Computed properties of CaFI (P63/mmc)

CaFI was modelled from MgFI (P63/mmc; itself a randomly generated crystal) by replacing Mg by Ca.

Structure relaxed by PBE in our DFT code. Also run on that structure: the hybrid HSE06@PBE (GPAW). Relaxed separately: the machine-learned potential SevenNet-l3i5 and r2SCAN (our DFT code).

Computing times, on virtual CPUs of a shared Intel Xeon (Granite Rapids) server
Method | k-points | One run
PBE (our DFT code) | 5×5×3 | 12 s on 1 CPU
r2SCAN (our DFT code) | 5×5×3 | 17 s on 1 CPU
HSE06@PBE (GPAW) | 3×3×2 | not given
SevenNet-l3i5 | n/a | under 1 s on 1 CPU
One run is the wall time to compute the 6-atom cell from scratch, at fixed geometry with those k-points, plus any analysis of its bands, orbitals and charges, which differs between methods.

Spin-orbit coupling is left out of the properties listed below, though the crystal holds I. The formation energy's elemental references include the I2 molecule.

The crystal is hexagonal (P63/mmc). Its primitive cell in fractional coordinates:
a, b, c = 5.524, 5.524, 8.562 Å; α, β, γ = 90°, 90°, 120°
F 0 0 0
F 0 0 0.5
Ca 0 0 0.75
Ca 0 0 0.25
I 0.6667 0.3333 0.25
I 0.3333 0.6667 0.75

Ca has 2 F at 2.14 and 3 I at 3.19 Å.

Property | Method and value
Band gap (eV) | PBE gives 3.80, HSE06@PBE gives 4.80, r2SCAN gives 4.42
Formation energy (eV/atom) | PBE gives −2.684, SevenNet-l3i5 gives −2.687, r2SCAN gives −2.913
Volume per atom (Å³) | PBE gives 37.71, SevenNet-l3i5 gives 38.43, r2SCAN gives 36.86
Mean static permittivity | PBE gives 7.5
Bulk modulus (GPa) | PBE gives 22
Harmonic-mean electron mass (m_e) | PBE gives 0.441, r2SCAN gives 0.432
Harmonic-mean hole mass (m_e) | PBE gives 1.91, r2SCAN gives 1.85
Mean electronic permittivity | PBE gives 2.53, r2SCAN gives 2.45
Shear modulus (GPa) | PBE gives 6

In PBE the gap is direct; the valence edge is mainly I p; the conduction edge is mainly I s, Ca s and Ca d.

At 0 K, PBE finds no imaginary vibration at the zone centre, though r2SCAN finds almost no stiffness against one strain.